Relaxed point defects in Bi4TiSi2O12 (I-42d)

Each is one defect in a periodic cell, named by the atoms that it adds and removes. Nearby atoms may have rearranged, and its site needn't be the most stable one. Unless it was free, the lattice is the bulk crystal's, which may come from another functional.

One interstitial H atom (Bi16HO48Si8Ti4, charge +1), loosely relaxed in r2SCAN:
77
Lattice="10.4737 0 0 0 -10.4737 0 0 0 -10.4814" pbc="T T T"
O 7.422 -3.2 -10.428
O 2.853 -7.667 -10.284
Bi 7.057 -9.515 -10.014
H 2.151 -8.419 -10.042
Bi 3.539 -0.949 -10.034
O 5.647 -1.387 -9.776
O 4.937 -9.12 -9.718
O 9.655 -1.243 -9.564
O 1.091 -9.267 -9.523
Si 6.541 -2.61 -9.167
Si 4.015 -7.935 -9.1
O 0.544 -6.582 -9
O 9.727 -3.865 -8.838
O 4.81 -6.574 -8.743
O 5.649 -3.836 -8.552
Bi 6.964 -6.162 -8.339
Bi 3.508 -4.265 -8.313
Ti 10.439 -5.247 -7.923
O 7.437 -2.012 -7.926
O 3.176 -8.473 -7.797
O 7.272 -8.276 -7.831
O 3.216 -2.151 -7.808
Bi 1.019 -8.756 -7.373
Bi 9.529 -1.7 -7.415
O 9.117 -10.035 -7.19
O 1.406 -0.374 -7.095
O 1.345 -4.599 -6.951
O 9.095 -5.942 -6.937
Si 7.869 -9.16 -6.575
Si 2.637 -1.298 -6.529
O 6.451 -6.092 -6.251
O 3.947 -4.402 -6.199
O 6.647 -10.081 -5.985
O 3.853 -0.414 -5.875
Bi 4.347 -8.761 -5.651
Bi 6.199 -1.735 -5.704
O 8.438 -8.281 -5.308
O 2.007 -2.221 -5.327
O 2.206 -8.421 -5.205
Ti 5.236 -5.225 -5.25
O 8.32 -2.019 -5.22
Bi 8.719 -6.165 -4.818
Bi 1.73 -4.337 -4.83
O 0.366 -6.638 -4.604
O 10.075 -3.865 -4.563
O 4.433 -6.505 -4.253
O 6.102 -3.939 -4.323
Si 1.289 -7.838 -3.972
Si 9.199 -2.615 -3.962
O 6.047 -1.285 -3.597
O 4.458 -9.131 -3.511
O 0.421 -9.081 -3.367
O 10.112 -1.389 -3.373
Bi 8.783 -9.505 -3.062
Bi 1.766 -0.971 -3.125
O 2.133 -7.178 -2.722
O 8.315 -3.166 -2.686
Ti 5.277 -10.468 -2.598
O 8.517 -7.384 -2.567
O 2.081 -3.066 -2.611
Bi 4.244 -6.974 -2.209
Bi 6.21 -3.494 -2.214
O 6.628 -5.634 -1.953
O 3.851 -4.855 -1.85
O 3.968 -0.802 -1.66
O 6.616 -9.714 -1.642
Si 7.852 -6.512 -1.343
Si 2.629 -3.915 -1.323
O 1.263 -0.861 -1.016
O 9.311 -9.533 -0.945
O 9.103 -5.573 -0.769
Bi 0.581 -6.745 -0.659
O 1.356 -4.776 -0.724
Bi 9.519 -3.334 -0.436
O 7.324 -7.401 -0.073
Ti 0.085 -10.444 -0.011
O 3.184 -3.04 -0.05

One interstitial H atom (Bi16HO48Si8Ti4, charge -1), loosely relaxed in r2SCAN:
77
Lattice="10.4737 0 0 0 -10.4737 0 0 0 -10.4814" pbc="T T T"
Ti 10.447 -0.002 -10.476
O 7.431 -3.263 -10.374
Bi 6.957 -9.617 -10.054
Bi 3.474 -1.069 -9.973
O 4.832 -9.207 -9.842
O 5.592 -1.511 -9.733
O 0.77 -9.141 -9.549
O 9.633 -1.266 -9.484
Si 3.972 -7.927 -9.287
Si 6.544 -2.694 -9.115
O 4.95 -6.694 -8.895
O 0.873 -6.479 -8.872
O 9.754 -3.909 -8.782
Bi 6.984 -6.22 -8.383
O 5.736 -3.941 -8.437
O 3.101 -8.439 -7.984
Bi 3.58 -4.429 -7.955
O 7.421 -2.001 -7.905
O 7.223 -8.346 -7.82
Ti 0.075 -5.231 -7.85
O 3.125 -2.143 -7.804
Bi 0.985 -8.689 -7.448
Bi 9.511 -1.702 -7.363
O 1.369 -0.324 -7.161
O 9.077 -10.065 -7.098
O 9.244 -6.068 -6.927
O 1.398 -4.506 -6.84
H 3.973 -6.04 -6.726
Si 7.813 -9.187 -6.541
Si 2.582 -1.251 -6.548
O 6.541 -6.035 -6.269
O 6.598 -10.087 -5.912
O 4.124 -3.803 -5.911
O 3.822 -0.371 -5.931
Bi 4.278 -8.667 -5.695
Bi 6.103 -1.746 -5.722
O 8.376 -8.269 -5.298
Ti 5.183 -5.237 -5.332
O 1.9 -2.102 -5.303
O 2.163 -8.406 -5.214
O 8.241 -2.027 -5.153
Bi 8.691 -6.158 -4.842
Bi 1.735 -4.208 -4.708
O 0.359 -6.601 -4.514
O 10.067 -3.814 -4.528
O 4.395 -6.51 -4.306
O 6.235 -4.205 -4.242
Si 1.269 -7.831 -3.956
Si 9.156 -2.594 -3.917
O 4.459 -9.158 -3.584
O 5.843 -1.444 -3.604
O 0.38 -9.079 -3.367
O 10.058 -1.347 -3.349
Bi 8.726 -9.527 -3.105
Bi 1.714 -0.905 -3.06
O 2.167 -7.283 -2.697
O 8.429 -7.409 -2.59
O 8.31 -3.169 -2.626
O 2.024 -3.028 -2.584
Ti 5.182 -0.053 -2.639
Bi 4.283 -6.975 -2.201
Bi 6.182 -3.566 -2.207
O 3.814 -4.849 -2
O 6.598 -5.68 -1.791
O 6.556 -9.828 -1.69
O 3.87 -0.754 -1.647
Si 7.866 -6.576 -1.292
Si 2.61 -3.955 -1.341
O 9.177 -9.691 -0.999
O 1.23 -0.853 -0.957
O 1.356 -4.867 -0.814
O 9.081 -5.656 -0.68
Bi 0.941 -6.986 -0.499
Bi 9.522 -3.521 -0.421
O 7.353 -7.535 -0.067
O 3.201 -3.112 -0.089
O 3.036 -7.388 -0.048

One interstitial H atom (Bi16HO48Si8Ti4, charge -3), loosely relaxed in r2SCAN:
77
Lattice="10.4737 0 0 0 -10.4737 0 0 0 -10.4814" pbc="T T T"
O 3.095 -7.254 -10.381
O 7.492 -3.167 -10.37
O 2.988 -2.93 -10.403
Bi 6.997 -9.501 -10.022
Bi 3.478 -0.884 -9.993
O 5.61 -1.41 -9.762
O 4.879 -9.102 -9.714
O 0.88 -9.264 -9.501
O 9.707 -1.301 -9.495
Si 3.971 -7.85 -9.166
Si 6.551 -2.609 -9.155
O 0.755 -6.569 -8.924
O 9.803 -3.91 -8.762
O 5.664 -3.851 -8.585
O 4.885 -6.667 -8.518
Bi 6.989 -6.129 -8.328
Bi 3.55 -4.279 -8.047
O 3.047 -8.479 -7.942
Ti 0.039 -5.32 -7.868
O 7.423 -2.02 -7.901
O 7.258 -8.284 -7.802
O 3.081 -2.167 -7.804
Bi 0.94 -8.74 -7.395
Bi 9.519 -1.727 -7.371
O 9.097 -10.059 -7.181
O 1.345 -0.392 -7.08
O 9.149 -6.079 -6.977
O 1.399 -4.653 -6.839
Si 7.814 -9.224 -6.571
Si 2.535 -1.365 -6.474
O 6.622 -5.837 -6.261
O 6.64 -10.183 -6.021
O 4.165 -4 -6.034
Bi 4.238 -8.743 -5.808
O 3.776 -0.572 -5.797
Bi 6.096 -1.885 -5.615
O 3.833 -6.607 -5.511
O 8.388 -8.324 -5.314
O 1.827 -2.278 -5.311
O 2.089 -8.681 -5.18
O 8.289 -2.057 -5.159
Ti 5.137 -5.38 -5.142
Bi 8.416 -6.2 -4.862
O 0.398 -6.647 -4.671
Bi 1.666 -4.488 -4.708
O 10.061 -3.878 -4.455
O 6.129 -3.922 -4.222
H 6.294 -6.733 -4.093
Si 1.311 -7.822 -3.988
Si 9.208 -2.596 -3.912
O 4.537 -9.006 -3.657
O 5.932 -1.225 -3.573
O 10.133 -1.333 -3.417
O 0.41 -8.981 -3.22
Bi 1.787 -0.973 -3.148
Bi 8.778 -9.455 -3.033
O 2.24 -7.125 -2.834
Ti 5.207 -10.326 -2.634
Bi 4.632 -6.658 -2.578
O 8.364 -3.055 -2.587
O 2.141 -3.036 -2.558
O 8.512 -7.356 -2.514
Bi 6.193 -3.393 -2.171
O 6.754 -5.494 -1.789
O 6.586 -9.695 -1.655
O 4.066 -4.611 -1.596
O 3.918 -0.642 -1.628
Si 7.93 -6.482 -1.256
Si 2.69 -3.857 -1.233
O 1.261 -0.803 -1.035
O 9.178 -9.653 -0.919
O 1.455 -4.85 -0.799
Bi 1.126 -6.98 -0.6
O 9.164 -5.614 -0.624
Bi 9.584 -3.485 -0.401
O 7.337 -7.417 -0.043
Ti 0.023 -0.013 -0.005

One interstitial H atom (Bi16HO48Si8Ti4, charge -2, atomic moments summing to 0.8 μB), loosely relaxed in r2SCAN:
77
Lattice="10.4737 0 0 0 -10.4737 0 0 0 -10.4814" pbc="T T T"
O 7.364 -7.428 -10.472
O 3.145 -7.224 -10.393
O 7.516 -3.124 -10.395
Bi 6.988 -9.512 -9.989
Bi 3.49 -0.921 -10.032
O 5.627 -1.392 -9.781
O 4.872 -9.092 -9.665
O 0.853 -9.216 -9.524
O 9.712 -1.284 -9.488
Si 6.568 -2.593 -9.173
Si 3.968 -7.832 -9.138
O 0.792 -6.551 -8.891
O 9.809 -3.899 -8.79
O 5.685 -3.849 -8.625
O 4.872 -6.65 -8.453
Bi 7 -6.15 -8.285
Bi 3.567 -4.287 -8.164
O 3.021 -8.417 -7.913
Ti 0.066 -5.281 -7.874
O 7.423 -2.003 -7.903
O 7.279 -8.291 -7.782
O 3.133 -2.161 -7.844
Bi 0.908 -8.734 -7.417
Bi 9.532 -1.736 -7.382
O 9.103 -10.069 -7.15
O 1.362 -0.385 -7.142
O 9.192 -6.051 -6.947
O 1.428 -4.609 -6.871
Si 7.842 -9.207 -6.54
Si 2.579 -1.316 -6.543
O 6.619 -5.961 -6.2
O 4.143 -4.162 -6.131
O 6.654 -10.146 -5.964
O 3.81 -0.469 -5.902
Bi 4.205 -8.696 -5.771
Bi 6.134 -1.813 -5.636
O 8.43 -8.31 -5.289
O 1.927 -2.223 -5.339
O 2.072 -8.658 -5.174
O 8.276 -2.089 -5.187
Ti 5.227 -5.333 -5.115
O 3.83 -6.593 -4.89
Bi 8.626 -6.185 -4.841
Bi 1.752 -4.365 -4.757
O 0.381 -6.655 -4.621
O 10.097 -3.859 -4.55
O 6.087 -3.914 -4.216
Si 1.27 -7.86 -3.958
H 6.165 -6.677 -3.943
Si 9.198 -2.632 -3.94
O 4.515 -9.069 -3.642
O 6.018 -1.237 -3.561
O 10.078 -1.349 -3.416
O 0.345 -9.037 -3.257
Bi 1.712 -0.914 -3.139
Bi 8.701 -9.461 -3.032
O 2.182 -7.242 -2.753
Ti 5.218 -10.385 -2.627
Bi 4.542 -6.802 -2.634
O 8.364 -3.187 -2.644
O 1.981 -2.999 -2.582
O 8.46 -7.356 -2.506
Bi 6.186 -3.447 -2.141
O 3.96 -4.609 -1.99
O 6.683 -5.525 -1.671
O 3.903 -0.696 -1.672
O 6.504 -9.63 -1.618
Si 2.668 -3.86 -1.354
Si 7.914 -6.487 -1.221
O 1.257 -0.785 -1.023
O 9.134 -9.684 -0.927
O 1.487 -4.854 -0.802
Bi 1.13 -6.98 -0.566
O 9.169 -5.613 -0.64
Bi 9.593 -3.49 -0.436
O 3.153 -2.988 -0.055
Ti 0.003 -10.47 -0.006

One interstitial H atom (Bi16HO48Si8Ti4, atomic moments summing to 0.7 μB), loosely relaxed in r2SCAN:
77
Lattice="10.4737 0 0 0 -10.4737 0 0 0 -10.4814" pbc="T T T"
O 3.1 -7.338 -10.467
Ti 10.447 -0.027 -10.455
O 7.36 -3.142 -10.416
H 1.371 -5.229 -10.303
Bi 6.973 -9.54 -10.01
Bi 3.498 -0.901 -9.972
O 4.856 -9.126 -9.689
O 5.607 -1.339 -9.696
O 9.504 -1.216 -9.495
O 0.737 -9.232 -9.378
Si 3.945 -7.866 -9.161
O 0.953 -6.263 -9.103
Si 6.497 -2.593 -9.136
O 9.667 -3.865 -8.792
O 4.839 -6.621 -8.582
O 5.619 -3.835 -8.538
Bi 6.983 -6.193 -8.367
Bi 3.494 -4.283 -8.287
Ti 0.051 -5.241 -7.959
O 3.036 -8.418 -7.906
O 7.386 -2.032 -7.867
O 7.254 -8.303 -7.808
O 3.152 -2.166 -7.791
Bi 9.49 -1.742 -7.399
Bi 0.942 -8.75 -7.302
O 9.095 -10.066 -7.082
O 1.38 -0.363 -7.067
O 9.254 -6.17 -7.027
O 1.307 -4.436 -6.915
Si 7.84 -9.174 -6.54
Si 2.618 -1.279 -6.513
O 6.596 -5.986 -6.235
O 3.946 -4.42 -6.19
O 3.878 -0.391 -5.962
O 6.607 -10.072 -5.937
Bi 4.328 -8.746 -5.714
Bi 6.161 -1.734 -5.679
O 8.393 -8.272 -5.28
Ti 5.268 -5.232 -5.263
O 2.199 -8.489 -5.196
O 2.064 -2.16 -5.245
O 8.276 -2.02 -5.177
Bi 8.776 -6.159 -4.914
Bi 1.735 -4.285 -4.808
O 0.438 -6.61 -4.656
O 10.081 -3.816 -4.545
O 4.474 -6.529 -4.302
O 6.043 -3.934 -4.289
Si 1.303 -7.827 -3.991
Si 9.166 -2.605 -3.924
O 4.478 -9.161 -3.604
O 5.981 -1.319 -3.557
O 0.352 -8.998 -3.359
O 10.057 -1.378 -3.309
Bi 8.706 -9.459 -3.067
Bi 1.703 -0.944 -2.984
O 2.195 -7.233 -2.747
O 8.271 -3.208 -2.682
Ti 5.215 -10.464 -2.606
O 8.429 -7.361 -2.566
O 2.089 -3.042 -2.57
Bi 4.331 -6.943 -2.181
Bi 6.161 -3.491 -2.173
O 6.53 -5.653 -1.946
O 3.849 -4.84 -1.887
O 6.541 -9.695 -1.651
O 3.88 -0.705 -1.618
Si 7.792 -6.503 -1.314
Si 2.682 -3.869 -1.293
O 9.217 -9.612 -0.962
O 1.213 -1.003 -0.866
Bi 1.04 -7.673 -0.677
O 1.382 -4.695 -0.686
O 8.898 -5.536 -0.645
Bi 9.455 -3.485 -0.444
O 7.195 -7.426 -0.08
O 3.317 -3.017 -0.054

One interstitial H atom (Bi16HO48Si8Ti4, charge +1), loosely relaxed in HSE06:
77
Lattice="10.4737 0 0 0 -10.4737 0 0 0 -10.4814" pbc="T T T"
O 7.419 -3.206 -10.416
O 2.874 -7.685 -10.278
Bi 3.553 -0.97 -10.052
Bi 7.057 -9.502 -10.029
H 2.169 -8.415 -10.049
O 5.644 -1.399 -9.775
O 4.954 -9.128 -9.692
O 9.66 -1.237 -9.571
O 1.077 -9.267 -9.528
Si 6.537 -2.613 -9.16
Si 4.023 -7.946 -9.091
O 0.557 -6.541 -9.003
O 9.726 -3.863 -8.833
O 4.817 -6.59 -8.727
O 5.643 -3.827 -8.537
Bi 6.951 -6.173 -8.32
Bi 3.517 -4.246 -8.29
Ti 10.435 -5.235 -7.921
O 7.437 -2.015 -7.927
O 3.176 -8.477 -7.795
O 7.271 -8.273 -7.831
O 3.215 -2.149 -7.799
Bi 1.036 -8.769 -7.392
Bi 9.511 -1.689 -7.431
O 9.105 -10.036 -7.204
O 1.413 -0.37 -7.092
O 9.099 -5.941 -6.95
O 1.327 -4.581 -6.953
Si 7.867 -9.16 -6.581
Si 2.638 -1.296 -6.524
O 6.44 -6.088 -6.244
O 3.947 -4.412 -6.189
O 6.656 -10.085 -5.989
O 3.847 -0.411 -5.868
Bi 6.222 -1.722 -5.682
Bi 4.327 -8.775 -5.632
O 8.439 -8.283 -5.319
O 2.013 -2.217 -5.323
O 2.202 -8.431 -5.209
Ti 5.234 -5.227 -5.248
O 8.327 -2.018 -5.216
Bi 8.731 -6.184 -4.849
Bi 1.718 -4.317 -4.847
O 0.362 -6.649 -4.629
O 10.079 -3.858 -4.569
O 4.435 -6.502 -4.26
O 6.096 -3.951 -4.321
Si 1.28 -7.841 -3.986
Si 9.205 -2.616 -3.961
O 6.062 -1.267 -3.59
O 4.458 -9.146 -3.506
O 0.406 -9.075 -3.38
O 10.119 -1.4 -3.369
Bi 1.752 -0.988 -3.106
Bi 8.788 -9.492 -3.048
O 2.122 -7.183 -2.741
O 8.319 -3.168 -2.69
Ti 5.282 -10.467 -2.594
O 8.506 -7.384 -2.568
O 2.077 -3.064 -2.608
Bi 4.208 -6.973 -2.228
Bi 6.227 -3.502 -2.229
O 6.643 -5.62 -1.944
O 3.833 -4.865 -1.865
O 3.988 -0.806 -1.66
O 6.6 -9.701 -1.639
Si 7.852 -6.513 -1.343
Si 2.627 -3.918 -1.327
O 9.319 -9.549 -0.95
O 1.257 -0.857 -1.011
O 9.104 -5.575 -0.77
O 1.354 -4.772 -0.73
Bi 0.582 -6.726 -0.64
Bi 9.503 -3.317 -0.411
O 7.326 -7.397 -0.072
O 3.191 -3.05 -0.057
Ti 0.087 -10.443 -0.016

One interstitial H atom (Bi16HO48Si8Ti4, atomic moments summing to 0.7 μB), loosely relaxed in HSE06:
77
Lattice="10.4737 0 0 0 -10.4737 0 0 0 -10.4814" pbc="T T T"
O 3.107 -7.348 -10.466
Ti 10.44 -0.028 -10.451
O 7.343 -3.153 -10.417
H 1.386 -5.219 -10.307
Bi 6.963 -9.521 -10.031
Bi 3.516 -0.915 -9.997
O 4.862 -9.125 -9.687
O 5.605 -1.344 -9.701
O 9.519 -1.223 -9.502
O 0.712 -9.231 -9.381
Si 3.948 -7.873 -9.16
O 0.952 -6.245 -9.077
Si 6.489 -2.597 -9.138
O 9.654 -3.876 -8.789
O 4.841 -6.637 -8.571
O 5.608 -3.828 -8.533
Bi 6.971 -6.221 -8.34
Bi 3.5 -4.254 -8.264
Ti 0.051 -5.236 -7.955
O 3.035 -8.431 -7.915
O 7.376 -2.033 -7.874
O 7.253 -8.315 -7.805
O 3.165 -2.152 -7.786
Bi 9.467 -1.743 -7.416
Bi 0.951 -8.75 -7.318
O 9.082 -10.082 -7.092
O 1.394 -0.351 -7.076
O 9.264 -6.168 -7.025
O 1.298 -4.413 -6.924
Si 7.844 -9.183 -6.54
Si 2.62 -1.271 -6.512
O 6.587 -5.991 -6.231
O 3.952 -4.422 -6.189
O 3.871 -0.382 -5.95
O 6.617 -10.077 -5.928
Bi 4.32 -8.753 -5.688
Bi 6.184 -1.722 -5.65
O 8.406 -8.282 -5.287
Ti 5.268 -5.231 -5.271
O 2.055 -2.147 -5.252
O 2.205 -8.485 -5.194
O 8.278 -2.02 -5.172
Bi 8.79 -6.183 -4.938
Bi 1.716 -4.253 -4.839
O 0.442 -6.618 -4.655
O 10.081 -3.812 -4.553
O 4.473 -6.514 -4.309
O 6.039 -3.945 -4.3
Si 1.303 -7.831 -3.993
Si 9.168 -2.609 -3.925
O 4.492 -9.162 -3.599
O 5.97 -1.314 -3.547
O 0.353 -8.998 -3.362
O 10.059 -1.392 -3.302
Bi 8.714 -9.444 -3.052
Bi 1.683 -0.962 -2.968
O 2.194 -7.248 -2.744
O 8.273 -3.215 -2.688
Ti 5.217 -10.46 -2.603
O 8.432 -7.363 -2.56
O 2.083 -3.04 -2.563
Bi 4.326 -6.925 -2.208
Bi 6.186 -3.513 -2.204
O 6.534 -5.66 -1.951
O 3.837 -4.84 -1.889
O 6.534 -9.696 -1.652
O 3.888 -0.689 -1.62
Si 7.792 -6.507 -1.314
Si 2.683 -3.863 -1.291
O 9.226 -9.616 -0.96
O 1.209 -0.969 -0.865
Bi 1.062 -7.669 -0.668
O 1.39 -4.675 -0.669
O 8.894 -5.541 -0.644
Bi 9.427 -3.506 -0.421
O 7.195 -7.426 -0.082
O 3.325 -3.011 -0.059

One interstitial H atom (Bi16HO48Si8Ti4, charge -1), relaxed in HSE06:
77
Lattice="10.4737 0 0 0 -10.4737 0 0 0 -10.4814" pbc="T T T"
Ti 10.444 -0.002 -10.471
O 7.43 -3.26 -10.365
Bi 6.95 -9.6 -10.071
Bi 3.481 -1.085 -9.988
O 4.837 -9.194 -9.855
O 5.585 -1.517 -9.723
O 0.767 -9.153 -9.547
O 9.629 -1.254 -9.483
Si 3.976 -7.923 -9.291
Si 6.54 -2.694 -9.11
O 4.954 -6.699 -8.889
O 0.872 -6.466 -8.87
O 9.756 -3.922 -8.778
Bi 6.969 -6.237 -8.363
O 5.737 -3.938 -8.431
O 3.105 -8.438 -7.994
Bi 3.59 -4.405 -7.94
O 7.42 -2.009 -7.901
O 7.223 -8.352 -7.815
Ti 0.075 -5.233 -7.847
O 3.134 -2.132 -7.8
Bi 1.008 -8.691 -7.464
Bi 9.495 -1.694 -7.381
O 1.383 -0.313 -7.16
O 9.066 -10.076 -7.102
O 9.256 -6.069 -6.928
O 1.39 -4.501 -6.846
H 4.005 -6.026 -6.736
Si 7.812 -9.194 -6.541
Si 2.587 -1.245 -6.547
O 6.527 -6.037 -6.268
O 6.608 -10.102 -5.909
O 4.122 -3.818 -5.911
O 3.814 -0.36 -5.923
Bi 4.265 -8.682 -5.68
Bi 6.12 -1.749 -5.701
O 8.378 -8.273 -5.305
Ti 5.184 -5.236 -5.332
O 1.901 -2.092 -5.305
O 2.16 -8.411 -5.205
O 8.24 -2.029 -5.146
Bi 8.696 -6.176 -4.861
Bi 1.737 -4.187 -4.73
O 0.345 -6.614 -4.522
O 10.076 -3.808 -4.532
O 4.392 -6.498 -4.314
O 6.219 -4.199 -4.247
Si 1.261 -7.831 -3.956
Si 9.159 -2.599 -3.918
O 4.457 -9.169 -3.583
O 5.853 -1.428 -3.599
O 0.371 -9.07 -3.361
O 10.06 -1.364 -3.338
Bi 8.732 -9.508 -3.086
Bi 1.699 -0.919 -3.038
O 2.161 -7.279 -2.703
O 8.434 -7.409 -2.582
O 8.309 -3.181 -2.636
O 2.026 -3.027 -2.583
Ti 5.182 -0.052 -2.638
Bi 4.261 -6.968 -2.22
Bi 6.198 -3.578 -2.228
O 3.809 -4.853 -2.007
O 6.608 -5.677 -1.805
O 6.544 -9.823 -1.691
O 3.884 -0.761 -1.652
Si 7.865 -6.573 -1.292
Si 2.611 -3.958 -1.347
O 9.187 -9.693 -0.994
O 1.218 -0.85 -0.948
O 1.37 -4.876 -0.816
O 9.068 -5.651 -0.672
Bi 0.955 -6.978 -0.482
Bi 9.503 -3.529 -0.403
O 7.343 -7.533 -0.074
O 3.203 -3.117 -0.098
O 3.036 -7.381 -0.043

One interstitial H atom (Bi16HO48Si8Ti4, charge -2, atomic moments summing to 0.9 μB), loosely relaxed in HSE06:
77
Lattice="10.4737 0 0 0 -10.4737 0 0 0 -10.4814" pbc="T T T"
O 7.346 -7.42 -10.472
O 3.148 -7.242 -10.391
O 7.505 -3.155 -10.379
Bi 3.526 -0.998 -10.086
Bi 6.975 -9.48 -9.986
O 5.635 -1.419 -9.788
O 4.878 -9.081 -9.634
O 0.827 -9.209 -9.541
O 9.719 -1.276 -9.501
Si 6.572 -2.604 -9.156
Si 3.964 -7.83 -9.12
O 0.831 -6.517 -8.876
O 9.792 -3.901 -8.789
O 5.699 -3.834 -8.544
O 4.856 -6.645 -8.427
Bi 6.983 -6.158 -8.22
Bi 3.578 -4.269 -8.137
O 3.009 -8.405 -7.902
Ti 0.062 -5.27 -7.883
O 3.154 -2.142 -7.855
O 7.439 -1.991 -7.909
O 7.285 -8.293 -7.784
Bi 0.907 -8.737 -7.444
Bi 9.524 -1.715 -7.4
O 9.093 -10.07 -7.151
O 1.377 -0.365 -7.191
O 9.224 -6.07 -6.948
O 1.402 -4.559 -6.91
Si 2.589 -1.278 -6.573
Si 7.84 -9.204 -6.536
O 6.655 -6.007 -6.154
O 4.024 -4.201 -6.103
O 6.649 -10.132 -5.962
O 3.801 -0.406 -5.929
Bi 4.167 -8.693 -5.733
Bi 6.184 -1.799 -5.616
O 1.942 -2.181 -5.369
O 8.429 -8.312 -5.286
O 2.069 -8.655 -5.162
O 8.296 -2.07 -5.191
Ti 5.231 -5.32 -5.073
Bi 8.657 -6.193 -4.864
Bi 1.804 -4.313 -4.818
O 3.801 -6.531 -4.663
O 0.387 -6.668 -4.615
O 10.112 -3.847 -4.581
O 6.111 -3.856 -4.257
Si 1.243 -7.879 -3.952
Si 9.215 -2.643 -3.953
H 6.071 -6.599 -3.819
O 4.504 -9.083 -3.627
O 6.085 -1.198 -3.557
O 10.084 -1.372 -3.401
O 0.304 -9.066 -3.297
Bi 1.688 -0.922 -3.135
Bi 8.684 -9.438 -3.025
O 2.137 -7.34 -2.695
O 8.373 -3.199 -2.658
Ti 5.236 -10.391 -2.631
Bi 4.437 -6.875 -2.607
O 2.014 -2.994 -2.622
O 8.45 -7.355 -2.489
O 3.931 -4.691 -2.154
Bi 6.228 -3.476 -2.185
O 6.7 -5.504 -1.661
O 3.93 -0.715 -1.703
O 6.46 -9.592 -1.602
Si 2.696 -3.901 -1.433
Si 7.908 -6.481 -1.21
O 1.253 -0.797 -1.024
O 9.135 -9.703 -0.936
O 1.518 -4.872 -0.853
O 9.168 -5.62 -0.621
Bi 1.128 -6.966 -0.539
Bi 9.56 -3.507 -0.418
O 3.259 -3.043 -0.162
Ti 0.002 0 -0.02

One interstitial H atom (Bi16HO48Si8Ti4, charge -3), loosely relaxed in HSE06:
77
Lattice="10.4737 0 0 0 -10.4737 0 0 0 -10.4814" pbc="T T T"
O 3.109 -7.249 -10.372
O 7.491 -3.176 -10.35
O 3.004 -2.933 -10.435
Bi 6.984 -9.478 -10.037
Bi 3.495 -0.912 -10.012
O 5.605 -1.423 -9.764
O 4.886 -9.095 -9.712
O 0.878 -9.278 -9.505
O 9.703 -1.292 -9.499
Si 3.981 -7.848 -9.16
Si 6.544 -2.612 -9.147
O 0.767 -6.551 -8.929
O 9.81 -3.917 -8.756
O 5.66 -3.846 -8.569
O 4.896 -6.673 -8.508
Bi 6.984 -6.144 -8.311
Bi 3.564 -4.275 -8.017
O 3.054 -8.479 -7.945
Ti 0.047 -5.321 -7.872
O 7.416 -2.016 -7.901
O 7.252 -8.284 -7.792
O 3.075 -2.18 -7.8
Bi 0.966 -8.759 -7.408
Bi 9.491 -1.716 -7.386
O 9.087 -10.061 -7.19
O 1.365 -0.387 -7.076
O 9.176 -6.095 -6.991
O 1.391 -4.66 -6.838
Si 7.815 -9.226 -6.57
Si 2.539 -1.374 -6.47
O 6.648 -5.806 -6.259
O 6.651 -10.19 -6.016
O 4.162 -4.025 -6.022
Bi 4.225 -8.766 -5.79
O 3.78 -0.595 -5.791
Bi 6.106 -1.871 -5.591
O 3.892 -6.626 -5.529
O 8.39 -8.327 -5.318
O 1.821 -2.28 -5.311
O 2.094 -8.667 -5.178
O 8.283 -2.059 -5.152
Ti 5.148 -5.396 -5.131
Bi 8.435 -6.212 -4.892
O 0.404 -6.642 -4.665
Bi 1.646 -4.468 -4.72
O 10.059 -3.871 -4.464
O 6.104 -3.917 -4.213
H 6.309 -6.705 -4.11
Si 1.313 -7.814 -3.986
Si 9.203 -2.6 -3.911
O 4.55 -9.008 -3.649
O 5.927 -1.212 -3.562
O 10.127 -1.344 -3.409
O 0.405 -8.967 -3.224
Bi 1.757 -0.988 -3.138
Bi 8.789 -9.423 -3.016
O 2.249 -7.128 -2.838
Ti 5.207 -10.323 -2.63
Bi 4.608 -6.632 -2.609
O 8.362 -3.072 -2.592
O 2.107 -3.032 -2.561
O 8.497 -7.35 -2.505
Bi 6.2 -3.413 -2.184
O 6.734 -5.498 -1.786
O 6.575 -9.692 -1.654
O 4.047 -4.602 -1.66
O 3.922 -0.63 -1.629
Si 7.914 -6.476 -1.253
Si 2.682 -3.856 -1.254
O 1.243 -0.799 -1.036
O 9.189 -9.648 -0.914
O 1.463 -4.856 -0.806
Bi 1.157 -6.963 -0.579
O 9.138 -5.606 -0.618
Bi 9.557 -3.501 -0.38
O 7.325 -7.414 -0.045
Ti 0.021 -0.013 -0.004
